Relaxed structures from a DFT study of Co at the coincidence interface of Ru(0001) with Ti(0001)

They can include metastable forms and reference structures, such as a clean host or a free molecule. Learned potentials proposed many of the starting structures, and made any amorphous part.

A periodic cell (CoRu96Ti52), relaxed in r2SCAN with the first 29 atoms held:
149
Lattice="10.8168 0 0 -5.4084 9.3676 0 -5.4084 3.1225 21.8611" pbc="T T T"
Ti -4.581 6.018 18.827
Ti 5.49 3.174 18.908
Ti -2.504 3.744 18.884
Ti 0.239 4.628 18.886
Ti 3.228 5.356 18.884
Ti -1.746 6.794 18.908
Ti 1.175 7.486 18.897
Ti -6.671 8.085 18.908
Ti -3.651 8.953 18.884
Ti -0.779 9.666 18.897
Ti -8.731 10.269 18.897
Ti -5.787 10.888 18.886
Ti -2.787 11.906 18.886
Ru 3.575 4.398 21.034
Ru -4.574 4.484 21.018
Ru -1.848 4.523 21.034
Ru -5.912 6.779 21.018
Ru -3.257 6.791 21.018
Ru -0.455 6.775 21.002
Ru 2.245 6.794 21.012
Ru -4.653 9.132 21.034
Ru -1.913 9.085 21.012
Ru 0.827 9.14 21.046
Ru -7.3 9.213 21.002
Ru -0.58 11.433 21.002
Ru -8.667 11.541 21.012
Ru 0.93 4.431 21.095
Ru -3.303 11.407 21.095
Ru -5.962 11.584 21.095
Ru -0.538 2.115 1.321
Ru 2.169 2.117 1.319
Ru 4.892 2.12 1.341
Ru 7.599 2.128 1.349
Ru 3.532 4.441 1.313
Ru -1.883 4.48 1.31
Ru 0.812 4.459 1.319
Ru 6.239 4.458 1.311
Ru -3.251 6.817 1.313
Ru -0.552 6.817 1.34
Ru 2.161 6.775 1.345
Ru 4.861 6.785 1.311
Ru -4.616 9.139 1.313
Ru 3.511 9.123 1.341
Ru -1.909 9.156 1.347
Ru 0.813 9.144 1.363
Ru 0.804 1.338 3.43
Ru 3.505 1.346 3.437
Ru 8.926 1.337 3.437
Ru -0.548 3.68 3.434
Ru 2.156 3.679 3.432
Ru 4.862 3.684 3.43
Ru 7.571 3.688 3.436
Ru -1.908 6.023 3.429
Ru 0.795 6.015 3.436
Ru 3.507 6.011 3.43
Ru 6.21 6.021 3.436
Ru -3.262 8.367 3.437
Ru 2.159 8.354 3.449
Ru 4.862 8.358 3.431
Ru 6.218 1.347 3.455
Ru -0.558 8.364 3.453
Ru -0.553 2.12 5.582
Ru 2.148 2.121 5.586
Ru 4.842 2.118 5.59
Ru 7.552 2.12 5.59
Ru -1.91 4.456 5.581
Ru 0.793 4.461 5.588
Ru 3.487 4.464 5.583
Ru 6.195 4.458 5.577
Ru -3.261 6.798 5.577
Ru -0.557 6.798 5.591
Ru 2.138 6.809 5.587
Ru 4.845 6.81 5.568
Ru -1.907 9.146 5.593
Ru 0.792 9.15 5.582
Ru -4.605 9.151 5.583
Ru 3.501 9.155 5.586
Ru 0.794 1.338 7.697
Ru 3.484 1.329 7.708
Ru -1.925 1.361 7.697
Ru 6.181 1.355 7.706
Ru -3.294 3.681 7.688
Ru -0.575 3.681 7.696
Ru 2.139 3.684 7.708
Ru 4.814 3.677 7.692
Ru -4.638 6.03 7.682
Ru -1.92 6.012 7.689
Ru 0.784 6.025 7.706
Ru 3.49 6.048 7.679
Ru -3.257 8.336 7.696
Ru -0.563 8.347 7.707
Ru -5.956 8.379 7.688
Ru 2.135 8.383 7.696
Ru -1.951 4.394 9.838
Ru 0.755 4.449 9.848
Ru 6.089 4.475 9.825
Ru 2.126 6.875 9.819
Ru 4.789 6.877 9.823
Ru -4.537 9.149 9.837
Ru 0.771 9.169 9.799
Ru 3.524 9.216 9.807
Ru -0.53 2.129 9.86
Ru 2.117 2.14 9.87
Ru 4.785 2.118 9.876
Ru 7.481 2.122 9.882
Ru 3.401 4.576 9.857
Ru -3.298 6.694 9.861
Ru -0.586 6.753 9.896
Ru -1.891 9.095 9.861
Ti 3.96 3.647 11.931
Ti -5.48 9.241 11.943
Ti -1.896 2.077 11.974
Ti -3.817 4.033 11.957
Ti -1.26 5.166 12.024
Ti 1.416 5.71 12.011
Ti -5.238 6.244 12.035
Ti -2.943 7.592 11.968
Ti -0.301 8.06 11.99
Ti 2.406 8.766 11.955
Ti -2.416 10.314 12.007
Ti 0.485 10.817 12.038
Ti 0.886 2.891 12.066
Co 3.476 6.717 12.089
Ti 3.428 5.325 14.202
Ti -6.573 8.114 14.229
Ti 2.605 2.499 14.318
Ti 5.465 3.176 14.277
Ti -2.376 3.743 14.335
Ti -1.484 6.777 14.317
Ti 1.36 7.473 14.266
Ti -3.687 8.931 14.274
Ti -0.774 9.594 14.296
Ti 2.165 10.363 14.307
Ti -5.718 10.973 14.315
Ti 0.441 4.516 14.366
Ti -4.298 5.957 14.485
Ti -6.26 6.487 16.524
Ti 0.864 2.869 16.638
Ti 3.831 3.666 16.57
Ti -4.077 4.244 16.592
Ti -1.283 5.107 16.58
Ti 1.715 5.757 16.57
Ti -3.22 7.309 16.579
Ti -0.348 7.937 16.625
Ti 2.563 8.643 16.59
Ti -5.375 9.288 16.57
Ti -2.472 10.133 16.596
Ti 0.449 10.834 16.603
Ti -7.398 11.519 16.615

A periodic cell (CoRu95Ti52, net moment 1.5 μB), relaxed in r2SCAN with the first 29 atoms held:
148
Lattice="10.8168 0 0 -5.4084 9.3676 0 -5.4084 3.1225 21.8611" pbc="T T T"
Ti -4.581 6.018 18.827
Ti 5.49 3.174 18.908
Ti -2.504 3.744 18.884
Ti 0.239 4.628 18.886
Ti 3.228 5.356 18.884
Ti -1.746 6.794 18.908
Ti 1.175 7.486 18.897
Ti -6.671 8.085 18.908
Ti -3.651 8.953 18.884
Ti -0.779 9.666 18.897
Ti -8.731 10.269 18.897
Ti -5.787 10.888 18.886
Ti -2.787 11.906 18.886
Ru 3.575 4.398 21.034
Ru -4.574 4.484 21.018
Ru -1.848 4.523 21.034
Ru -5.912 6.779 21.018
Ru -3.257 6.791 21.018
Ru -0.455 6.775 21.002
Ru 2.245 6.794 21.012
Ru -4.653 9.132 21.034
Ru -1.913 9.085 21.012
Ru 0.827 9.14 21.046
Ru -7.3 9.213 21.002
Ru -0.58 11.433 21.002
Ru -8.667 11.541 21.012
Ru 0.93 4.431 21.095
Ru -3.303 11.407 21.095
Ru -5.962 11.584 21.095
Ru -0.524 2.112 1.321
Ru 2.183 2.115 1.321
Ru 4.906 2.118 1.342
Ru 7.613 2.124 1.35
Ru 3.546 4.439 1.317
Ru -1.868 4.478 1.317
Ru 0.827 4.458 1.322
Ru 6.255 4.457 1.31
Ru -3.238 6.815 1.31
Ru -0.536 6.816 1.342
Ru 2.178 6.774 1.35
Ru 4.876 6.783 1.31
Ru -4.603 9.137 1.317
Ru 3.524 9.121 1.343
Ru -1.895 9.156 1.349
Ru 0.828 9.141 1.364
Ru 0.828 1.334 3.436
Ru 3.53 1.343 3.439
Ru 8.951 1.333 3.441
Ru -0.523 3.676 3.436
Ru 2.181 3.675 3.436
Ru 4.891 3.681 3.43
Ru 7.597 3.684 3.436
Ru -1.882 6.02 3.43
Ru 0.823 6.011 3.44
Ru 3.536 6.008 3.436
Ru 6.238 6.018 3.444
Ru -3.238 8.362 3.436
Ru 4.886 8.353 3.431
Ru 6.243 1.342 3.458
Ru -0.533 8.361 3.457
Ru 2.184 8.351 3.457
Ru -0.521 2.116 5.59
Ru 2.182 2.114 5.59
Ru 4.878 2.107 5.593
Ru 7.588 2.11 5.599
Ru -1.871 4.45 5.588
Ru 0.831 4.456 5.59
Ru 3.527 4.457 5.586
Ru 6.234 4.463 5.57
Ru -3.228 6.791 5.571
Ru -0.51 6.796 5.593
Ru 2.181 6.804 5.599
Ru 4.896 6.8 5.572
Ru -4.573 9.146 5.587
Ru -1.868 9.14 5.599
Ru 0.83 9.14 5.587
Ru 3.532 9.152 5.593
Co -4.576 6.017 7.622
Ru -1.884 1.349 7.715
Ru 0.833 1.333 7.704
Ru 3.528 1.317 7.714
Ru 6.223 1.332 7.718
Ru -3.247 3.685 7.683
Ru -0.522 3.675 7.703
Ru 2.183 3.679 7.703
Ru 4.868 3.673 7.676
Ru -1.86 6.003 7.677
Ru 0.85 6.019 7.713
Ru 3.553 6.031 7.682
Ru -3.222 8.337 7.684
Ru -0.51 8.346 7.718
Ru -5.923 8.379 7.677
Ru 2.189 8.376 7.718
Ru 6.146 4.517 9.741
Ru -3.228 6.686 9.743
Ru 4.99 6.849 9.739
Ru -1.9 4.391 9.845
Ru 3.494 4.513 9.845
Ru -4.507 9.148 9.847
Ru 0.832 9.141 9.847
Ru -0.491 2.123 9.872
Ru 2.162 2.138 9.872
Ru 4.828 2.127 9.883
Ru 7.527 2.135 9.879
Ru 0.824 4.427 9.873
Ru -0.497 6.742 9.882
Ru 2.235 6.845 9.879
Ru -1.857 9.075 9.88
Ru 3.577 9.187 9.883
Ti -2.01 2.12 11.978
Ti 3.822 3.569 12.006
Ti -4.011 4.259 11.963
Ti -1.25 5.157 12.002
Ti 1.572 5.748 11.976
Ti 4.423 6.412 11.957
Ti -3.343 7.396 11.961
Ti -0.425 8.013 11.994
Ti 2.43 8.629 11.993
Ti -5.496 9.343 12.005
Ti -2.486 10.197 11.979
Ti 0.473 10.792 11.996
Ti 0.83 2.9 12.066
Ti -4.583 6.021 14.23
Ti 2.509 2.438 14.325
Ti 5.415 3.149 14.277
Ti -2.472 3.825 14.293
Ti 0.386 4.588 14.325
Ti 3.281 5.293 14.29
Ti -1.686 6.747 14.274
Ti 1.235 7.455 14.283
Ti -6.659 8.165 14.274
Ti -3.734 8.945 14.293
Ti -0.84 9.634 14.285
Ti 2.087 10.342 14.283
Ti -5.823 11.04 14.325
Ti 0.828 2.898 16.63
Ti 3.788 3.633 16.581
Ti -4.139 4.338 16.553
Ti -1.289 5.094 16.58
Ti 1.653 5.769 16.601
Ti -6.257 6.477 16.553
Ti -3.345 7.243 16.553
Ti -0.434 7.942 16.607
Ti 2.497 8.65 16.605
Ti -5.425 9.333 16.58
Ti -2.506 10.118 16.603
Ti 0.419 10.833 16.606
Ti -7.478 11.542 16.602

A slab (CoRu95Ti52, net moment 16.7 μB), relaxed in r2SCAN with the first 29 atoms held:
148
Lattice="10.8168 0 0 -5.4084 9.3676 0 0 0 32.56" pbc="T T F"
Ti 4.628 0.299 13.322
Ti 7.493 0.902 13.322
Ti -0.381 1.521 13.312
Ti 2.62 2.539 13.312
Ti 5.489 3.175 13.334
Ti 8.312 3.745 13.309
Ti 0.238 4.629 13.312
Ti 3.227 5.357 13.309
Ti 6.235 6.019 13.253
Ti -1.747 6.795 13.334
Ti 1.174 7.487 13.322
Ti 4.145 8.086 13.334
Ti -3.652 8.955 13.309
Ru 4.827 2.066 15.428
Ru 7.557 2.175 15.438
Ru 6.242 4.485 15.444
Ru -3.258 6.792 15.444
Ru -0.456 6.776 15.428
Ru 2.244 6.795 15.438
Ru 4.903 6.78 15.444
Ru -1.915 9.086 15.438
Ru 3.516 9.214 15.428
Ru 2.104 2.04 15.521
Ru -0.555 2.217 15.521
Ru 0.929 4.432 15.521
Ru 3.573 4.399 15.46
Ru -1.849 4.524 15.46
Ru -4.655 9.133 15.46
Ru 0.826 9.141 15.472
Ti -0.005 0.017 6.498
Ti 2.911 0.748 6.516
Ti 5.826 1.45 6.515
Ti 8.739 2.163 6.515
Ti 0.826 2.894 6.511
Ti 3.733 3.615 6.499
Ti 6.654 4.335 6.499
Ti -1.251 5.054 6.498
Ti 1.644 5.775 6.516
Ti 4.569 6.495 6.497
Ti -3.335 7.222 6.499
Ti -0.424 7.947 6.514
Ti 2.484 8.655 6.515
Ti 4.568 0.255 8.682
Ti 7.486 0.976 8.682
Ti -0.407 1.69 8.683
Ti 2.485 2.431 8.683
Ti 5.395 3.14 8.661
Ti 8.314 3.853 8.662
Ti 0.399 4.565 8.683
Ti 3.322 5.301 8.662
Ti 6.235 6.018 8.659
Ti -1.67 6.73 8.662
Ti 1.241 7.457 8.682
Ti 4.162 8.182 8.661
Ti -3.746 8.901 8.662
Ti 2.897 0.755 11.046
Ti 8.753 2.172 11.046
Ti 3.79 3.634 11.024
Ti 6.679 4.321 11.013
Ti -1.296 5.094 11.024
Ti 1.645 5.76 11.046
Ti 4.543 6.481 11.013
Ti -3.335 7.252 11.013
Ti 5.391 9.326 11.024
Ti 5.828 1.467 11.055
Ti 0.825 2.895 11.071
Ti -0.438 7.942 11.055
Ti 2.497 8.645 11.055
Ru 2.172 0.527 17.632
Ru 4.87 0.539 17.594
Ru 7.577 0.572 17.595
Ru 10.275 0.572 17.626
Ru 3.52 2.876 17.623
Ru 6.209 2.894 17.599
Ru 8.915 2.914 17.629
Ru -0.505 5.242 17.623
Ru 2.203 5.249 17.629
Ru 4.881 5.237 17.609
Ru 7.587 5.241 17.608
Ru -1.866 7.562 17.597
Ru 0.843 7.58 17.603
Ru 3.538 7.604 17.596
Ru 6.231 7.582 17.607
Ru 0.825 2.897 17.65
Ru -0.54 2.12 19.728
Ru 2.179 2.104 19.728
Ru 4.882 2.108 19.709
Ru 7.574 2.122 19.714
Ru -1.881 4.468 19.719
Ru 0.834 4.466 19.733
Ru 3.539 4.452 19.718
Ru 6.234 4.457 19.716
Ru -3.232 6.8 19.715
Ru -0.521 6.804 19.709
Ru 2.187 6.807 19.713
Ru 4.881 6.8 19.715
Ru -4.593 9.135 19.72
Ru -1.878 9.129 19.72
Ru 0.824 9.142 19.711
Ru 3.521 9.145 19.715
Ru 2.175 0.552 21.872
Ru 4.879 0.555 21.86
Ru 7.581 0.56 21.859
Ru 10.286 0.556 21.871
Ru 0.823 2.899 21.866
Ru 3.528 2.897 21.868
Ru 6.228 2.897 21.874
Ru 8.933 2.9 21.868
Ru -0.53 5.239 21.866
Ru 2.181 5.239 21.867
Ru 4.877 5.242 21.874
Ru 7.585 5.24 21.874
Ru -1.883 7.576 21.867
Ru 0.826 7.582 21.865
Ru 3.531 7.582 21.866
Ru 6.233 7.58 21.868
Ru -0.529 2.115 24.012
Ru 2.174 2.115 24.012
Ru 4.877 2.116 24.015
Ru 7.584 2.118 24.016
Ru -1.881 4.457 24.019
Ru 0.823 4.461 24.009
Ru 3.528 4.454 24.02
Ru 6.231 4.458 24.009
Ru -3.236 6.801 24.02
Ru -0.518 6.808 23.989
Ru 2.166 6.806 23.99
Ru 4.882 6.801 24.019
Ru -4.587 9.143 24.012
Ru -1.879 9.139 24.006
Ru 0.823 9.13 23.99
Ru 3.523 9.141 24.005
Ru 4.892 0.554 26.046
Ru 7.572 0.554 26.046
Ru -0.533 5.249 26.047
Ru 2.18 5.249 26.046
Ru -1.875 7.575 26.048
Co 0.822 7.581 26.025
Ru 3.519 7.571 26.047
Ru 2.165 0.56 26.057
Ru 10.296 0.561 26.058
Ru 0.822 2.887 26.055
Ru 3.528 2.896 26.054
Ru 6.235 2.902 26.058
Ru 8.937 2.898 26.053
Ru 4.885 5.236 26.058
Ru 7.578 5.236 26.058
Ru 6.23 7.582 26.054

A slab (CoRu96Ti52, net moment 10.4 μB), relaxed in r2SCAN with the first 29 atoms held:
149
Lattice="10.8168 0 0 -5.4084 9.3676 0 0 0 32.56" pbc="T T F"
Ti 4.628 0.299 13.322
Ti 7.493 0.902 13.322
Ti -0.381 1.521 13.312
Ti 2.62 2.539 13.312
Ti 5.489 3.175 13.334
Ti 8.312 3.745 13.309
Ti 0.238 4.629 13.312
Ti 3.227 5.357 13.309
Ti 6.235 6.019 13.253
Ti -1.747 6.795 13.334
Ti 1.174 7.487 13.322
Ti 4.145 8.086 13.334
Ti -3.652 8.955 13.309
Ru 4.827 2.066 15.428
Ru 7.557 2.175 15.438
Ru 6.242 4.485 15.444
Ru -3.258 6.792 15.444
Ru -0.456 6.776 15.428
Ru 2.244 6.795 15.438
Ru 4.903 6.78 15.444
Ru -1.915 9.086 15.438
Ru 3.516 9.214 15.428
Ru 2.104 2.04 15.521
Ru -0.555 2.217 15.521
Ru 0.929 4.432 15.521
Ru 3.573 4.399 15.46
Ru -1.849 4.524 15.46
Ru -4.655 9.133 15.46
Ru 0.826 9.141 15.472
Co 0.464 6.67 4.994
Ti -1.155 5.157 6.418
Ti 2.342 8.5 6.419
Ti 2.847 0.793 6.542
Ti 5.843 1.463 6.49
Ti 8.777 2.135 6.525
Ti 0.803 2.945 6.492
Ti 3.769 3.582 6.511
Ti 6.668 4.37 6.493
Ti 4.592 6.491 6.472
Ti -3.294 7.216 6.466
Ti 5.369 9.359 6.512
Ti -0.43 7.958 6.646
Ti 1.658 5.768 6.692
Ti 7.499 0.913 8.632
Ti 8.331 3.864 8.616
Ti 6.235 6.062 8.648
Ti 4.081 8.169 8.623
Ti 4.535 0.353 8.707
Ti -0.351 1.675 8.687
Ti 2.444 2.501 8.686
Ti 5.447 3.127 8.654
Ti 0.32 4.522 8.746
Ti 3.427 5.272 8.703
Ti -1.713 6.68 8.71
Ti -3.725 8.852 8.655
Ti 1.25 7.504 8.829
Ti 2.878 0.768 11.042
Ti 5.849 1.453 11.05
Ti 8.745 2.182 11.026
Ti 3.814 3.616 11.024
Ti 6.684 4.332 11.004
Ti -1.307 5.09 11.023
Ti 1.655 5.725 11.024
Ti 4.537 6.49 11.015
Ti -3.344 7.255 11.025
Ti -0.475 7.954 11.044
Ti 5.386 9.306 11.016
Ti 0.825 2.887 11.083
Ti 2.525 8.675 11.058
Ru 2.172 0.527 17.63
Ru 4.87 0.539 17.596
Ru 7.576 0.572 17.596
Ru 10.275 0.572 17.625
Ru 0.825 2.897 17.649
Ru 3.521 2.876 17.625
Ru 6.209 2.894 17.598
Ru 8.915 2.914 17.631
Ru -0.506 5.242 17.625
Ru 2.203 5.249 17.631
Ru 4.881 5.237 17.608
Ru 7.587 5.24 17.608
Ru -1.865 7.561 17.598
Ru 0.843 7.579 17.597
Ru 3.539 7.603 17.598
Ru 6.231 7.582 17.609
Ru -0.54 2.12 19.729
Ru 2.179 2.103 19.728
Ru 4.882 2.107 19.71
Ru 7.574 2.121 19.715
Ru -1.88 4.468 19.72
Ru 0.834 4.465 19.728
Ru 3.538 4.452 19.72
Ru 6.234 4.457 19.716
Ru -3.231 6.8 19.716
Ru -0.52 6.805 19.71
Ru 2.187 6.807 19.715
Ru 4.88 6.8 19.716
Ru -4.593 9.136 19.72
Ru -1.878 9.129 19.714
Ru 0.825 9.141 19.712
Ru 3.521 9.145 19.71
Ru 2.174 0.552 21.871
Ru 4.878 0.553 21.863
Ru 7.582 0.558 21.863
Ru 10.287 0.556 21.87
Ru 0.823 2.897 21.865
Ru 3.527 2.896 21.87
Ru 6.228 2.899 21.87
Ru 8.934 2.899 21.871
Ru -0.528 5.239 21.87
Ru 2.178 5.24 21.871
Ru 4.88 5.24 21.871
Ru 7.582 5.239 21.871
Ru -1.881 7.578 21.871
Ru 0.826 7.582 21.863
Ru 3.53 7.583 21.87
Ru 6.233 7.58 21.871
Ru -0.53 2.116 24.013
Ru 2.175 2.115 24.013
Ru 4.88 2.114 24.009
Ru 7.582 2.116 24.01
Ru -1.88 4.459 24.013
Ru 0.823 4.458 24.013
Ru 3.528 4.456 24.014
Ru 6.232 4.458 24.014
Ru -3.233 6.8 24.014
Ru -0.528 6.801 24.009
Ru 2.175 6.8 24.01
Ru 4.879 6.799 24.014
Ru -4.587 9.142 24.013
Ru -1.881 9.141 24.01
Ru 0.823 9.142 24.01
Ru 3.525 9.142 24.009
Ru 2.175 0.555 26.056
Ru 4.882 0.555 26.055
Ru 7.583 0.554 26.056
Ru 10.287 0.555 26.057
Ru 0.824 2.897 26.054
Ru 3.528 2.896 26.057
Ru 6.234 2.896 26.057
Ru 8.937 2.898 26.056
Ru -0.527 5.24 26.057
Ru 2.176 5.238 26.056
Ru 4.881 5.238 26.057
Ru 7.585 5.24 26.057
Ru -1.88 7.584 26.057
Ru 0.823 7.583 26.055
Ru 3.525 7.58 26.057
Ru 6.23 7.581 26.057

A slab (CoRu96Ti52, net moment 11.1 μB), relaxed in r2SCAN with the first 29 atoms held:
149
Lattice="10.8168 0 0 -5.4084 9.3676 0 0 0 32.56" pbc="T T F"
Ti 4.628 0.299 13.322
Ti 7.493 0.902 13.322
Ti -0.381 1.521 13.312
Ti 2.62 2.539 13.312
Ti 5.489 3.175 13.334
Ti 8.312 3.745 13.309
Ti 0.238 4.629 13.312
Ti 3.227 5.357 13.309
Ti 6.235 6.019 13.253
Ti -1.747 6.795 13.334
Ti 1.174 7.487 13.322
Ti 4.145 8.086 13.334
Ti -3.652 8.955 13.309
Ru 4.827 2.066 15.428
Ru 7.557 2.175 15.438
Ru 6.242 4.485 15.444
Ru -3.258 6.792 15.444
Ru -0.456 6.776 15.428
Ru 2.244 6.795 15.438
Ru 4.903 6.78 15.444
Ru -1.915 9.086 15.438
Ru 3.516 9.214 15.428
Ru 2.104 2.04 15.521
Ru -0.555 2.217 15.521
Ru 0.929 4.432 15.521
Ru 3.573 4.399 15.46
Ru -1.849 4.524 15.46
Ru -4.655 9.133 15.46
Ru 0.826 9.141 15.472
Co 7.538 3.025 5
Ti 5.928 1.557 6.432
Ti -1.386 4.91 6.411
Ti 2.911 0.794 6.509
Ti 0.832 2.889 6.473
Ti 3.785 3.614 6.478
Ti 4.518 6.533 6.526
Ti -3.293 7.225 6.461
Ti -0.377 7.928 6.53
Ti 2.474 8.717 6.502
Ti -5.397 9.346 6.491
Ti 6.672 4.314 6.637
Ti 1.623 5.749 6.551
Ti 8.725 2.179 6.705
Ti 4.582 0.277 8.627
Ti 0.323 4.541 8.649
Ti -1.645 6.677 8.616
Ti -3.703 8.882 8.635
Ti -0.292 1.651 8.715
Ti 2.478 2.486 8.669
Ti 5.361 3.086 8.715
Ti 3.358 5.258 8.667
Ti 6.219 6.116 8.677
Ti 1.297 7.448 8.692
Ti 4.128 8.247 8.666
Ti 7.4 0.937 8.752
Ti 8.342 3.913 8.824
Ti 2.897 0.763 11.031
Ti 8.765 2.132 11.02
Ti 3.777 3.633 11.039
Ti 6.639 4.334 11.003
Ti -1.264 5.132 11.033
Ti 1.639 5.742 11.039
Ti 4.531 6.492 11.011
Ti -3.314 7.241 11.002
Ti -0.445 7.96 11.039
Ti 5.412 9.307 11.023
Ti 5.81 1.462 11.055
Ti 0.814 2.907 11.064
Ti 2.499 8.634 11.068
Ru 2.172 0.527 17.63
Ru 4.87 0.539 17.596
Ru 7.577 0.572 17.597
Ru 10.275 0.572 17.625
Ru 0.824 2.897 17.649
Ru 3.521 2.876 17.624
Ru 6.21 2.894 17.599
Ru 8.915 2.914 17.631
Ru -0.505 5.242 17.626
Ru 2.203 5.249 17.63
Ru 4.882 5.237 17.608
Ru 7.587 5.24 17.609
Ru -1.865 7.561 17.598
Ru 0.843 7.58 17.596
Ru 3.539 7.603 17.598
Ru 6.231 7.581 17.609
Ru -0.539 2.119 19.729
Ru 2.179 2.103 19.728
Ru 4.882 2.107 19.71
Ru 7.574 2.12 19.715
Ru -1.879 4.468 19.721
Ru 0.835 4.465 19.728
Ru 3.539 4.452 19.72
Ru 6.234 4.457 19.716
Ru -3.231 6.8 19.716
Ru -0.52 6.805 19.711
Ru 2.187 6.806 19.714
Ru 4.88 6.799 19.716
Ru -4.593 9.135 19.72
Ru -1.878 9.129 19.715
Ru 0.825 9.141 19.712
Ru 3.521 9.145 19.71
Ru 2.175 0.552 21.87
Ru 4.878 0.553 21.863
Ru 7.582 0.557 21.863
Ru 10.287 0.556 21.87
Ru 0.824 2.897 21.865
Ru 3.527 2.896 21.87
Ru 6.229 2.899 21.871
Ru 8.934 2.899 21.871
Ru -0.527 5.239 21.87
Ru 2.179 5.24 21.871
Ru 4.88 5.24 21.871
Ru 7.583 5.239 21.871
Ru -1.881 7.578 21.871
Ru 0.826 7.581 21.863
Ru 3.53 7.583 21.87
Ru 6.233 7.58 21.871
Ru -0.53 2.116 24.013
Ru 2.175 2.115 24.013
Ru 4.88 2.114 24.009
Ru 7.582 2.116 24.01
Ru -1.88 4.459 24.013
Ru 0.824 4.458 24.013
Ru 3.528 4.456 24.014
Ru 6.232 4.458 24.014
Ru -3.233 6.8 24.014
Ru -0.528 6.801 24.009
Ru 2.176 6.8 24.01
Ru 4.879 6.799 24.014
Ru -4.587 9.141 24.014
Ru -1.88 9.141 24.01
Ru 0.823 9.142 24.01
Ru 3.526 9.142 24.009
Ru 2.175 0.555 26.056
Ru 4.882 0.555 26.055
Ru 7.583 0.554 26.056
Ru 10.287 0.555 26.057
Ru 0.824 2.897 26.054
Ru 3.528 2.896 26.057
Ru 6.234 2.895 26.057
Ru 8.937 2.898 26.056
Ru -0.527 5.24 26.057
Ru 2.176 5.238 26.056
Ru 4.881 5.238 26.057
Ru 7.585 5.24 26.057
Ru -1.88 7.583 26.057
Ru 0.823 7.583 26.055
Ru 3.526 7.58 26.057
Ru 6.231 7.581 26.057
